Relaxed structures from a DFT study of an adlayer of CH3CH(CH3)O on Si-terminated TiSi(210) (axes b < c < a)

They can include metastable forms and reference structures, such as a clean host or a free molecule. Learned potentials proposed many of the starting structures, and made any amorphous part.

A slab (C9H21O3Si32Ti32), relaxed in rev-vdW-DF2 with the first 36 atoms held:
97
Lattice="10.9641 0 0 -4.5495 8.8918 0 0 0 27.5" pbc="T T F"
Si -0.157 1.901 6
Si 4.657 3.206 6
Si -2.432 6.347 6
Si 2.382 7.652 6
Ti 2.087 3.151 6.142
Ti 6.984 4.295 6.142
Ti -0.188 7.597 6.142
Ti 4.709 8.741 6.142
Ti 1.447 0.019 6.636
Ti 6.344 1.162 6.636
Ti -0.828 4.465 6.636
Ti 4.069 5.608 6.636
Si 3.774 1.107 6.778
Si 8.588 2.413 6.778
Si 1.499 5.553 6.778
Si 6.313 6.859 6.778
Si 8.401 0.67 8.426
Si 2.251 1.975 8.426
Si 6.126 5.116 8.426
Si -0.024 6.421 8.426
Ti -0.319 1.92 8.568
Ti 4.578 3.064 8.568
Ti -2.594 6.366 8.568
Ti 2.303 7.51 8.568
Ti 7.73 3.234 9.062
Ti 1.663 4.377 9.062
Ti 5.455 7.68 9.062
Ti -0.612 8.823 9.062
Si 6.182 1.181 9.204
Si -0.907 4.322 9.204
Si 3.907 5.627 9.204
Si -3.182 8.768 9.204
Si -0.155 0.744 10.852
Si 3.72 3.885 10.852
Si -2.43 5.19 10.852
Si 1.445 8.331 10.852
Ti 8.247 0.669 11.041
Ti 2.155 1.851 11.026
Ti 5.96 5.125 11.003
Ti -0.118 6.296 11.021
Ti 5.331 2.02 11.499
Ti -0.733 3.147 11.502
Ti 3.074 6.464 11.476
Ti -2.982 7.595 11.47
Si 7.637 3.122 11.608
Si 1.514 4.399 11.699
Si 5.391 7.547 11.698
Si -0.755 8.852 11.698
Ti -0.199 0.619 13.344
Ti -2.454 5.047 13.337
Ti 3.603 3.918 13.353
Ti 1.349 8.374 13.351
Si 1.309 2.721 13.492
Si 6.193 3.908 13.464
Si -0.95 7.172 13.478
Si 3.929 8.351 13.536
Ti 7.849 1.877 13.745
Si -0.955 3.071 14.145
Si 2.904 6.296 14.07
Si -3.205 7.549 14.065
Ti 2.893 0.819 14.164
Si 5.273 1.85 14.153
Ti 0.586 5.244 14.183
Ti 5.545 6.28 14.173
O 2.681 0.96 15.934
O 5.554 6.08 15.947
O 0.404 5.399 15.953
H -2.139 5.756 16.707
H 0.827 2.711 16.82
H -0.493 7.776 16.769
H 0.274 0.228 16.921
H 4.803 3.693 16.901
H 3.181 5.716 17.14
H 2.476 3.273 17.188
H 6.543 3.95 17.172
C 2.222 1.116 17.262
H -1.56 4.159 17.25
C -0.043 5.715 17.257
C 5.342 5.754 17.305
H 1.173 7.511 17.343
C -1.483 5.242 17.43
H -3.015 7.948 17.378
C 1.706 2.536 17.459
C 5.537 4.254 17.5
C 0.124 7.214 17.486
C 1.154 0.07 17.565
H 3.855 7.314 17.553
C 3.956 6.233 17.728
H 3.098 0.949 17.923
H 6.109 6.299 17.891
H 0.608 5.163 17.964
H -1.84 5.458 18.449
H 1.42 2.694 18.51
H -0.182 7.482 18.509
H 0.839 0.143 18.618
H 5.413 3.983 18.559
H 3.788 6.029 18.797

A slab (C9H21O3Si32Ti32), relaxed in rev-vdW-DF2 with the first 36 atoms held:
97
Lattice="10.9641 0 0 -4.5495 8.8918 0 0 0 27.5" pbc="T T F"
Si -0.157 1.901 6
Si 4.657 3.206 6
Si -2.432 6.347 6
Si 2.382 7.652 6
Ti 2.087 3.151 6.142
Ti 6.984 4.295 6.142
Ti -0.188 7.597 6.142
Ti 4.709 8.741 6.142
Ti 1.447 0.019 6.636
Ti 6.344 1.162 6.636
Ti -0.828 4.465 6.636
Ti 4.069 5.608 6.636
Si 3.774 1.107 6.778
Si 8.588 2.413 6.778
Si 1.499 5.553 6.778
Si 6.313 6.859 6.778
Si 8.401 0.67 8.426
Si 2.251 1.975 8.426
Si 6.126 5.116 8.426
Si -0.024 6.421 8.426
Ti -0.319 1.92 8.568
Ti 4.578 3.064 8.568
Ti -2.594 6.366 8.568
Ti 2.303 7.51 8.568
Ti 7.73 3.234 9.062
Ti 1.663 4.377 9.062
Ti 5.455 7.68 9.062
Ti -0.612 8.823 9.062
Si 6.182 1.181 9.204
Si -0.907 4.322 9.204
Si 3.907 5.627 9.204
Si -3.182 8.768 9.204
Si -0.155 0.744 10.852
Si 3.72 3.885 10.852
Si -2.43 5.19 10.852
Si 1.445 8.331 10.852
Ti 8.235 0.68 11.002
Ti 2.158 1.85 11.022
Ti 5.973 5.117 11.04
Ti -0.119 6.296 11.026
Ti 5.347 2.018 11.475
Ti -0.71 3.147 11.476
Ti 3.056 6.467 11.499
Ti -3.006 7.592 11.502
Si 5.364 7.569 11.608
Si 7.663 3.102 11.695
Si 1.52 4.405 11.697
Si -0.76 8.843 11.701
Ti -0.175 0.603 13.338
Ti -2.472 5.064 13.344
Ti 3.625 3.929 13.351
Ti 1.33 8.364 13.352
Si 1.327 2.727 13.479
Si 6.203 3.906 13.53
Si -0.962 7.164 13.496
Si 3.923 8.359 13.467
Ti 5.58 6.325 13.743
Si 5.179 1.85 14.068
Si -0.921 3.113 14.081
Si 3.012 6.3 14.146
Si -3.225 7.518 14.144
Ti 2.861 0.798 14.184
Ti 7.825 1.845 14.158
Ti 0.638 5.271 14.165
O 7.814 1.721 15.938
O 0.514 5.454 15.939
O 2.676 0.949 15.955
H 0.121 1.185 16.735
H 1.636 3.274 16.776
H -0.712 7.672 16.832
H -1.726 6.233 17.1
H 1.848 7.479 17.086
C 2.222 1.249 17.261
C 7.711 1.835 17.339
H 5.758 2.762 17.318
H 3.331 3.113 17.305
C 0.407 5.874 17.284
H -3.766 8.51 17.273
C 0.81 0.704 17.449
H 5.71 0.981 17.356
H -1.455 3.049 17.448
H 7.991 3.979 17.364
C -0.823 6.761 17.44
C 2.305 2.755 17.479
H 2.563 5.918 17.561
C 6.239 1.866 17.74
C 1.694 6.578 17.701
H 8.193 0.935 17.774
C 8.466 3.082 17.792
H 0.277 4.96 17.898
H 2.908 0.738 17.966
H 0.454 0.905 18.472
H 2.013 3.011 18.509
H -0.956 7.047 18.495
H 6.139 1.892 18.836
H 1.642 6.877 18.759
H 8.455 3.164 18.89

A slab (C12H28O4Si32Ti32), relaxed in rev-vdW-DF2 with the first 36 atoms held:
108
Lattice="10.9641 0 0 -4.5495 8.8918 0 0 0 27.5" pbc="T T F"
Si -0.157 1.901 6
Si 4.657 3.206 6
Si -2.432 6.347 6
Si 2.382 7.652 6
Ti 2.087 3.151 6.142
Ti 6.984 4.295 6.142
Ti -0.188 7.597 6.142
Ti 4.709 8.741 6.142
Ti 1.447 0.019 6.636
Ti 6.344 1.162 6.636
Ti -0.828 4.465 6.636
Ti 4.069 5.608 6.636
Si 3.774 1.107 6.778
Si 8.588 2.413 6.778
Si 1.499 5.553 6.778
Si 6.313 6.859 6.778
Si 8.401 0.67 8.426
Si 2.251 1.975 8.426
Si 6.126 5.116 8.426
Si -0.024 6.421 8.426
Ti -0.319 1.92 8.568
Ti 4.578 3.064 8.568
Ti -2.594 6.366 8.568
Ti 2.303 7.51 8.568
Ti 7.73 3.234 9.062
Ti 1.663 4.377 9.062
Ti 5.455 7.68 9.062
Ti -0.612 8.823 9.062
Si 6.182 1.181 9.204
Si -0.907 4.322 9.204
Si 3.907 5.627 9.204
Si -3.182 8.768 9.204
Si -0.155 0.744 10.852
Si 3.72 3.885 10.852
Si -2.43 5.19 10.852
Si 1.445 8.331 10.852
Ti 8.245 0.661 11.018
Ti 2.155 1.856 11.018
Ti 5.97 5.11 11.016
Ti -0.12 6.301 11.02
Ti 5.348 2.027 11.469
Ti -0.705 3.151 11.47
Ti 3.075 6.474 11.477
Ti -2.983 7.598 11.475
Si 7.669 3.099 11.686
Si 1.516 4.411 11.699
Si 5.394 7.542 11.7
Si -0.759 8.854 11.695
Ti -0.185 0.618 13.343
Ti 3.599 3.939 13.347
Ti -2.461 5.061 13.348
Ti 1.321 8.383 13.349
Si 1.329 2.72 13.489
Si 6.185 3.926 13.47
Si -0.96 7.168 13.484
Si 3.91 8.369 13.491
Si 5.164 1.878 14.056
Si -0.931 3.082 14.051
Si 2.869 6.323 14.07
Si -3.224 7.536 14.068
Ti 2.869 0.782 14.187
Ti 7.801 1.873 14.154
Ti 0.566 5.229 14.196
Ti 5.508 6.295 14.191
O 7.787 1.779 15.941
O 2.764 0.834 15.973
O 0.338 5.275 15.976
O 5.444 6.101 15.972
H -2.273 5.643 16.512
H 4.852 3.556 16.711
H -1.879 3.913 16.686
H 1.985 8.503 16.81
H 0.842 2.391 16.904
H 6.558 3.98 16.968
H 3.056 5.327 16.956
H -4.028 8.689 16.959
H 4.622 8.74 17.043
H 5.535 1.047 17.122
C -1.746 4.905 17.142
C 2.347 0.9 17.321
C 7.67 1.384 17.291
H 2.428 3.068 17.339
C 5.54 4.142 17.343
C -0.268 5.259 17.256
C 5.18 5.619 17.277
H -0.398 7.416 17.279
C 6.438 0.506 17.444
H -2.662 7.673 17.462
H 9.804 1.408 17.626
C 1.714 2.264 17.565
H 3.475 6.929 17.605
C -3.154 8.64 17.624
C 8.966 0.702 17.707
C 3.722 5.862 17.651
H 0.241 4.473 17.846
H 7.541 2.3 17.897
C -0.029 6.606 17.927
H 3.255 0.801 17.95
H 5.837 6.19 17.965
H -2.214 4.901 18.14
H 1.043 6.76 18.097
H 5.469 3.772 18.379
H 6.31 0.191 18.491
H 1.39 2.36 18.614
H 8.909 0.344 18.747
H 3.531 5.5 18.674
H -3.497 8.691 18.669
H -0.55 6.656 18.896

A slab (C12H28O4Si32Ti32), relaxed in rev-vdW-DF2 with the first 36 atoms held:
108
Lattice="10.9641 0 0 -4.5495 8.8918 0 0 0 27.5" pbc="T T F"
Si -0.157 1.901 6
Si 4.657 3.206 6
Si -2.432 6.347 6
Si 2.382 7.652 6
Ti 2.087 3.151 6.142
Ti 6.984 4.295 6.142
Ti -0.188 7.597 6.142
Ti 4.709 8.741 6.142
Ti 1.447 0.019 6.636
Ti 6.344 1.162 6.636
Ti -0.828 4.465 6.636
Ti 4.069 5.608 6.636
Si 3.774 1.107 6.778
Si 8.588 2.413 6.778
Si 1.499 5.553 6.778
Si 6.313 6.859 6.778
Si 8.401 0.67 8.426
Si 2.251 1.975 8.426
Si 6.126 5.116 8.426
Si -0.024 6.421 8.426
Ti -0.319 1.92 8.568
Ti 4.578 3.064 8.568
Ti -2.594 6.366 8.568
Ti 2.303 7.51 8.568
Ti 7.73 3.234 9.062
Ti 1.663 4.377 9.062
Ti 5.455 7.68 9.062
Ti -0.612 8.823 9.062
Si 6.182 1.181 9.204
Si -0.907 4.322 9.204
Si 3.907 5.627 9.204
Si -3.182 8.768 9.204
Si -0.155 0.744 10.852
Si 3.72 3.885 10.852
Si -2.43 5.19 10.852
Si 1.445 8.331 10.852
Ti 8.245 0.66 11.016
Ti 2.154 1.856 11.02
Ti 5.971 5.105 11.017
Ti -0.121 6.302 11.02
Ti 5.35 2.026 11.477
Ti -0.707 3.154 11.472
Ti 3.074 6.471 11.477
Ti -2.98 7.599 11.474
Si 7.671 3.094 11.696
Si 1.516 4.411 11.694
Si 5.396 7.541 11.69
Si -0.758 8.857 11.696
Ti -0.19 0.62 13.341
Ti 3.596 3.937 13.349
Ti -2.463 5.066 13.342
Ti 1.323 8.383 13.348
Si 1.313 2.729 13.484
Si 6.187 3.914 13.481
Si -0.956 7.174 13.491
Si 3.913 8.361 13.475
Si 5.152 1.873 14.076
Si -0.948 3.086 14.064
Si 2.884 6.322 14.077
Si -3.216 7.539 14.062
Ti 2.842 0.797 14.179
Ti 7.792 1.842 14.18
Ti 0.577 5.237 14.182
Ti 5.528 6.299 14.163
O 5.534 6.106 15.94
O 2.54 0.903 15.952
O 7.768 1.639 15.96
O 0.332 5.335 15.957
H 0.675 1.21 16.731
H 4.212 3.898 16.709
H 3.432 8 16.828
H 5.654 0.237 16.861
H -1.504 3.593 16.858
H 6.795 3.983 16.876
H -1.29 6.073 16.934
H -3.31 7.68 16.908
C 1.684 0.901 17.083
H 3.267 5.361 17.085
C -0.406 5.445 17.162
H 9.42 0.063 17.266
C 7.561 1.183 17.282
C 5.419 5.607 17.256
H 5.523 1.936 17.361
C 4.151 4.775 17.376
C 6.07 0.999 17.539
H 7.563 5.453 17.528
C 3.806 8.792 17.496
H 2.23 2.917 17.648
C -0.869 4.068 17.62
C 6.674 4.811 17.591
C -2.948 8.39 17.666
H 0.001 3.422 17.802
H 0.819 7.105 17.83
H 5.349 6.482 17.931
H 7.951 1.969 17.959
H -1.953 8.068 18.012
C 2.195 1.916 18.096
C 0.446 6.147 18.214
H 3.21 1.642 18.423
H 4.021 4.422 18.411
H 1.308 5.519 18.489
H -3.642 8.37 18.522
H 3.714 8.452 18.539
H 5.898 0.682 18.58
H -1.445 4.153 18.554
H 6.611 4.398 18.61
H 1.537 1.945 18.978
H -0.148 6.338 19.121

A slab (C12H28O4Si32Ti32), relaxed in rev-vdW-DF2 with the first 36 atoms held:
108
Lattice="10.9641 0 0 -4.5495 8.8918 0 0 0 27.5" pbc="T T F"
Si -0.157 1.901 6
Si 4.657 3.206 6
Si -2.432 6.347 6
Si 2.382 7.652 6
Ti 2.087 3.151 6.142
Ti 6.984 4.295 6.142
Ti -0.188 7.597 6.142
Ti 4.709 8.741 6.142
Ti 1.447 0.019 6.636
Ti 6.344 1.162 6.636
Ti -0.828 4.465 6.636
Ti 4.069 5.608 6.636
Si 3.774 1.107 6.778
Si 8.588 2.413 6.778
Si 1.499 5.553 6.778
Si 6.313 6.859 6.778
Si 8.401 0.67 8.426
Si 2.251 1.975 8.426
Si 6.126 5.116 8.426
Si -0.024 6.421 8.426
Ti -0.319 1.92 8.568
Ti 4.578 3.064 8.568
Ti -2.594 6.366 8.568
Ti 2.303 7.51 8.568
Ti 7.73 3.234 9.062
Ti 1.663 4.377 9.062
Ti 5.455 7.68 9.062
Ti -0.612 8.823 9.062
Si 6.182 1.181 9.204
Si -0.907 4.322 9.204
Si 3.907 5.627 9.204
Si -3.182 8.768 9.204
Si -0.155 0.744 10.852
Si 3.72 3.885 10.852
Si -2.43 5.19 10.852
Si 1.445 8.331 10.852
Ti 8.246 0.662 11.013
Ti 2.155 1.857 11.015
Ti 5.971 5.108 11.013
Ti -0.121 6.303 11.018
Ti 5.349 2.028 11.471
Ti -0.709 3.151 11.477
Ti 3.071 6.47 11.482
Ti -2.987 7.595 11.482
Si 7.668 3.1 11.69
Si 1.515 4.41 11.69
Si 5.391 7.543 11.692
Si -0.758 8.858 11.694
Ti -0.187 0.623 13.343
Ti -2.459 5.071 13.343
Ti 1.33 8.374 13.346
Ti 3.598 3.934 13.351
Si 1.315 2.733 13.473
Si 6.188 3.919 13.477
Si -0.955 7.183 13.485
Si 3.916 8.361 13.481
Si 5.176 1.865 14.049
Ti 7.811 1.863 14.137
Si -0.931 3.097 14.082
Si 2.902 6.318 14.088
Si -3.198 7.563 14.088
Ti 2.865 0.824 14.187
Ti 0.583 5.254 14.173
Ti 5.552 6.31 14.153
O 7.697 1.891 15.929
O 0.406 5.39 15.946
O 2.743 1.095 15.954
O 5.616 6.328 15.952
H 2.642 3.758 16.478
H 4.869 8.79 16.675
H 4.26 3.091 16.832
H 0.562 2.328 16.872
H 6.589 3.286 16.911
H -1.981 5.939 16.914
H -1.06 7.462 16.883
H 6.915 7.427 17.07
H 5.593 0.994 17.208
C 2.61 1.721 17.216
C 7.227 2.414 17.158
C 3.215 3.119 17.172
C 5.916 6.952 17.184
C 0.144 5.706 17.296
H 1.465 7.408 17.286
H 9.015 3.606 17.411
C -1.159 6.491 17.394
H 3.875 7.569 17.505
C 4.875 8.025 17.466
H 0.73 0.726 17.638
C 1.138 1.745 17.609
H 0.039 4.746 17.841
H 2.251 5.885 17.779
H 3.174 1.1 17.943
C 6.382 1.369 17.876
C 1.33 6.479 17.859
C 8.42 2.88 17.984
H 6.752 5.155 18.064
H 7.007 0.522 18.193
H 9.065 2.026 18.235
H 3.184 3.577 18.174
C 5.985 5.907 18.291
H 5.014 5.4 18.397
H -1.423 6.668 18.449
H 5.076 8.515 18.432
H 1.011 2.204 18.603
H 5.908 1.809 18.768
H 8.086 3.355 18.919
H 1.162 6.736 18.917
H 6.239 6.384 19.25

A slab (C15H35O5Si32Ti32), relaxed in rev-vdW-DF2 with the first 36 atoms held:
119
Lattice="10.9641 0 0 -4.5495 8.8918 0 0 0 27.5" pbc="T T F"
Si -0.157 1.901 6
Si 4.657 3.206 6
Si -2.432 6.347 6
Si 2.382 7.652 6
Ti 2.087 3.151 6.142
Ti 6.984 4.295 6.142
Ti -0.188 7.597 6.142
Ti 4.709 8.741 6.142
Ti 1.447 0.019 6.636
Ti 6.344 1.162 6.636
Ti -0.828 4.465 6.636
Ti 4.069 5.608 6.636
Si 3.774 1.107 6.778
Si 8.588 2.413 6.778
Si 1.499 5.553 6.778
Si 6.313 6.859 6.778
Si 8.401 0.67 8.426
Si 2.251 1.975 8.426
Si 6.126 5.116 8.426
Si -0.024 6.421 8.426
Ti -0.319 1.92 8.568
Ti 4.578 3.064 8.568
Ti -2.594 6.366 8.568
Ti 2.303 7.51 8.568
Ti 7.73 3.234 9.062
Ti 1.663 4.377 9.062
Ti 5.455 7.68 9.062
Ti -0.612 8.823 9.062
Si 6.182 1.181 9.204
Si -0.907 4.322 9.204
Si 3.907 5.627 9.204
Si -3.182 8.768 9.204
Si -0.155 0.744 10.852
Si 3.72 3.885 10.852
Si -2.43 5.19 10.852
Si 1.445 8.331 10.852
Ti 8.243 0.668 11.014
Ti 2.163 1.844 10.998
Ti 5.972 5.1 11.027
Ti -0.096 6.283 11.016
Ti -2.98 7.59 11.435
Ti 5.342 2.035 11.486
Ti -0.702 3.147 11.452
Ti 3.037 6.473 11.52
Si 7.674 3.091 11.713
Si 1.521 4.381 11.677
Si 5.385 7.539 11.698
Si -0.746 8.847 11.665
Ti -0.159 0.62 13.334
Ti -2.445 5.045 13.341
Ti 3.6 3.889 13.35
Si -0.957 7.142 13.397
Ti 1.33 8.347 13.396
Si 1.341 2.697 13.464
Si 6.183 3.929 13.5
Si 3.954 8.428 13.472
Si -0.915 3.069 14.02
Si -3.171 7.555 13.985
Ti 2.89 0.756 14.106
Si 5.181 1.851 14.086
Ti 0.638 5.211 14.107
Si 3.091 6.242 14.111
Ti 7.81 1.931 14.249
Ti 5.636 6.36 14.177
O 1.8 7.004 15.078
O 2.762 0.691 15.917
O 0.315 4.963 15.898
H 10.695 0.403 16.033
O 7.731 2.181 16.044
H -2.416 5.447 15.971
O 5.784 6.561 15.992
H 5.77 0.311 16.433
H 2.266 3.14 16.613
H -1.35 6.698 16.632
C 1.762 7.129 16.564
H 7.496 0.033 16.713
H -3.475 7.402 16.738
H -0.958 3.666 16.799
C -1.747 5.689 16.818
H 0.748 6.811 16.811
H 5.484 3.4 16.857
C -0.598 4.703 16.94
H 2.619 5.169 16.905
H 3.803 6.5 16.903
H 4.208 1.617 16.974
C 6.413 7.356 16.99
C 1.945 8.561 16.953
C 5.879 8.775 16.97
C 3.183 1.258 17.138
H 7.918 3.897 17.089
H 4.788 8.781 17.073
C 2.785 6.212 17.194
C 7.556 2.88 17.27
C 2.309 2.453 17.471
H 1.282 2.131 17.697
C 6.096 2.999 17.679
H -2.348 5.717 17.737
H -0.103 0.457 17.803
H 5.702 2.029 18.002
H -0.713 8.266 18.012
H 1.783 8.652 18.039
H 9.435 2.166 18.126
C 3.191 0.226 18.261
H 2.715 2.988 18.344
C 0.021 4.822 18.338
H 6.523 5.665 18.349
H 2.701 6.284 18.291
C 8.378 2.261 18.4
H 0.958 4.266 18.425
C 6.236 6.723 18.368
H 6.014 3.687 18.534
H -2.374 8.741 18.452
H 0.208 5.872 18.61
H 7.999 1.266 18.673
H 5.19 6.79 18.703
H -0.69 4.417 19.074
H 6.865 7.243 19.108
H 3.567 0.685 19.189
H 8.306 2.906 19.29

A slab (C15H35O5Si32Ti32), relaxed in rev-vdW-DF2 with the first 36 atoms held:
119
Lattice="10.9641 0 0 -4.5495 8.8918 0 0 0 27.5" pbc="T T F"
Si -0.157 1.901 6
Si 4.657 3.206 6
Si -2.432 6.347 6
Si 2.382 7.652 6
Ti 2.087 3.151 6.142
Ti 6.984 4.295 6.142
Ti -0.188 7.597 6.142
Ti 4.709 8.741 6.142
Ti 1.447 0.019 6.636
Ti 6.344 1.162 6.636
Ti -0.828 4.465 6.636
Ti 4.069 5.608 6.636
Si 3.774 1.107 6.778
Si 8.588 2.413 6.778
Si 1.499 5.553 6.778
Si 6.313 6.859 6.778
Si 8.401 0.67 8.426
Si 2.251 1.975 8.426
Si 6.126 5.116 8.426
Si -0.024 6.421 8.426
Ti -0.319 1.92 8.568
Ti 4.578 3.064 8.568
Ti -2.594 6.366 8.568
Ti 2.303 7.51 8.568
Ti 7.73 3.234 9.062
Ti 1.663 4.377 9.062
Ti 5.455 7.68 9.062
Ti -0.612 8.823 9.062
Si 6.182 1.181 9.204
Si -0.907 4.322 9.204
Si 3.907 5.627 9.204
Si -3.182 8.768 9.204
Si -0.155 0.744 10.852
Si 3.72 3.885 10.852
Si -2.43 5.19 10.852
Si 1.445 8.331 10.852
Ti 8.25 0.651 11.03
Ti 2.147 1.86 11.03
Ti 5.971 5.091 11.009
Ti -0.114 6.298 11.02
Ti 5.345 2.025 11.477
Ti -0.718 3.169 11.501
Ti 3.08 6.472 11.453
Ti -2.974 7.603 11.455
Si 7.664 3.08 11.676
Si 1.518 4.42 11.706
Si 5.415 7.522 11.676
Si -0.757 8.867 11.681
Ti 3.623 3.905 13.336
Ti -0.157 0.571 13.361
Ti -2.434 5.061 13.352
Si -0.959 7.199 13.417
Si 3.951 8.312 13.447
Ti 1.339 8.356 13.368
Si 1.333 2.731 13.517
Si 6.221 3.882 13.473
Si -0.965 2.968 14.03
Si 2.962 6.27 14.013
Si -3.217 7.522 14.035
Ti 7.792 1.747 14.124
Si 5.154 1.872 14.082
Ti 2.854 0.778 14.174
Ti 0.621 5.308 14.19
Ti 5.554 6.238 14.177
O -1.251 4.418 15.072
H 1.57 8.456 15.642
O 8.037 1.385 15.893
O 2.798 0.841 15.981
O 0.882 5.72 15.977
O 5.533 5.891 15.971
H -0.473 0.95 16.056
H 8.226 3.784 16.345
H -0.038 8.028 16.308
H -3.051 6.196 16.378
H 5.885 3.31 16.546
C -1.828 4.392 16.455
C 1.035 8.034 16.522
H 2.621 6.582 16.608
H 2.534 3.315 16.708
H -1.321 6.468 16.743
H 5.781 8.19 16.669
H 3.522 8.425 16.701
H 3.949 4.932 16.824
C 1.532 6.633 16.834
C 10.053 0.341 16.865
C 8.521 0.519 16.912
C -2.173 5.798 16.9
H -0.646 2.695 17.034
C 4.984 5.22 17.097
C 3.138 1.306 17.271
H 4.231 1.489 17.271
H 1.23 8.741 17.338
C -0.857 3.709 17.382
C 5.767 3.955 17.429
H 0.076 4.268 17.434
C 2.413 2.614 17.547
H 1.342 2.42 17.679
H 10.528 0.653 17.807
H 6.759 4.208 17.827
H -2.401 5.778 17.979
H 4.318 7.025 18.13
H 5.231 3.385 18.204
H -1.181 8.23 18.194
H 1.725 0.014 18.28
C 2.796 0.262 18.331
C 8.031 0.995 18.279
H 6.946 1.173 18.273
C 4.946 6.145 18.311
C 1.337 6.276 18.308
H -1.295 3.648 18.39
H 2.797 3.081 18.468
H 1.709 5.264 18.524
H 8.527 1.929 18.571
H 0.277 6.328 18.597
H 5.963 6.486 18.561
H 1.897 6.987 18.934
H 8.259 0.236 19.045
H 4.536 5.604 19.178
H 3.016 0.659 19.334

A slab (C15H35O5Si32Ti32), relaxed in rev-vdW-DF2 with the first 36 atoms held:
119
Lattice="10.9641 0 0 -4.5495 8.8918 0 0 0 27.5" pbc="T T F"
Si -0.157 1.901 6
Si 4.657 3.206 6
Si -2.432 6.347 6
Si 2.382 7.652 6
Ti 2.087 3.151 6.142
Ti 6.984 4.295 6.142
Ti -0.188 7.597 6.142
Ti 4.709 8.741 6.142
Ti 1.447 0.019 6.636
Ti 6.344 1.162 6.636
Ti -0.828 4.465 6.636
Ti 4.069 5.608 6.636
Si 3.774 1.107 6.778
Si 8.588 2.413 6.778
Si 1.499 5.553 6.778
Si 6.313 6.859 6.778
Si 8.401 0.67 8.426
Si 2.251 1.975 8.426
Si 6.126 5.116 8.426
Si -0.024 6.421 8.426
Ti -0.319 1.92 8.568
Ti 4.578 3.064 8.568
Ti -2.594 6.366 8.568
Ti 2.303 7.51 8.568
Ti 7.73 3.234 9.062
Ti 1.663 4.377 9.062
Ti 5.455 7.68 9.062
Ti -0.612 8.823 9.062
Si 6.182 1.181 9.204
Si -0.907 4.322 9.204
Si 3.907 5.627 9.204
Si -3.182 8.768 9.204
Si -0.155 0.744 10.852
Si 3.72 3.885 10.852
Si -2.43 5.19 10.852
Si 1.445 8.331 10.852
Ti 8.243 0.668 11.015
Ti 2.163 1.844 10.998
Ti 5.972 5.1 11.027
Ti -0.097 6.283 11.016
Ti -2.981 7.59 11.435
Ti 5.342 2.036 11.486
Ti -0.703 3.147 11.452
Ti 3.037 6.473 11.521
Si 7.674 3.091 11.714
Si 1.521 4.381 11.677
Si 5.384 7.539 11.699
Si -0.746 8.847 11.665
Ti -0.161 0.62 13.334
Ti -2.446 5.045 13.341
Ti 3.598 3.89 13.35
Si -0.959 7.143 13.397
Ti 1.328 8.348 13.396
Si 1.339 2.698 13.464
Si 6.181 3.929 13.501
Si 3.952 8.429 13.473
Si -0.917 3.069 14.02
Si -3.174 7.555 13.986
Ti 2.886 0.757 14.106
Si 5.179 1.852 14.086
Ti 0.635 5.211 14.108
Si 3.088 6.244 14.113
Ti 5.634 6.36 14.179
Ti 7.808 1.932 14.254
O 1.798 7.005 15.079
O 2.753 0.695 15.918
O 0.31 4.962 15.898
H 10.674 0.401 16.036
O 7.727 2.182 16.048
H -2.422 5.447 15.967
O 5.781 6.559 15.994
H 5.756 0.31 16.436
H 2.245 3.143 16.618
H -1.357 6.699 16.626
C 1.757 7.13 16.565
H 7.483 0.038 16.717
H -3.483 7.408 16.741
H -0.965 3.667 16.799
C -1.754 5.69 16.814
H 0.744 6.809 16.81
H 5.479 3.402 16.86
C -0.605 4.705 16.939
H 2.617 5.171 16.906
H 3.798 6.503 16.905
H 4.193 1.628 16.977
C 6.405 7.355 16.993
C 1.934 8.562 16.955
C 5.865 8.772 16.975
C 3.17 1.264 17.14
H 7.913 3.898 17.096
H 4.775 8.774 17.084
C 2.781 6.215 17.196
C 7.551 2.88 17.275
C 2.29 2.454 17.474
H 1.264 2.128 17.699
C 6.09 2.999 17.682
H -2.356 5.72 17.732
H -0.115 0.456 17.805
H 5.695 2.029 18.004
H -0.723 8.271 18.01
H 1.771 8.651 18.042
H 9.428 2.167 18.134
C 3.18 0.231 18.261
H 2.694 2.989 18.348
C 0.011 4.827 18.339
H 2.696 6.285 18.293
C 8.371 2.26 18.406
H 0.949 4.274 18.429
H 6.528 5.666 18.354
C 6.231 6.721 18.371
H 6.007 3.686 18.538
H -2.384 8.744 18.454
H 0.196 5.878 18.609
H 7.993 1.265 18.677
H 5.184 6.778 18.703
H -0.701 4.421 19.073
H 6.854 7.247 19.112
H 3.558 0.689 19.189
H 8.297 2.904 19.297
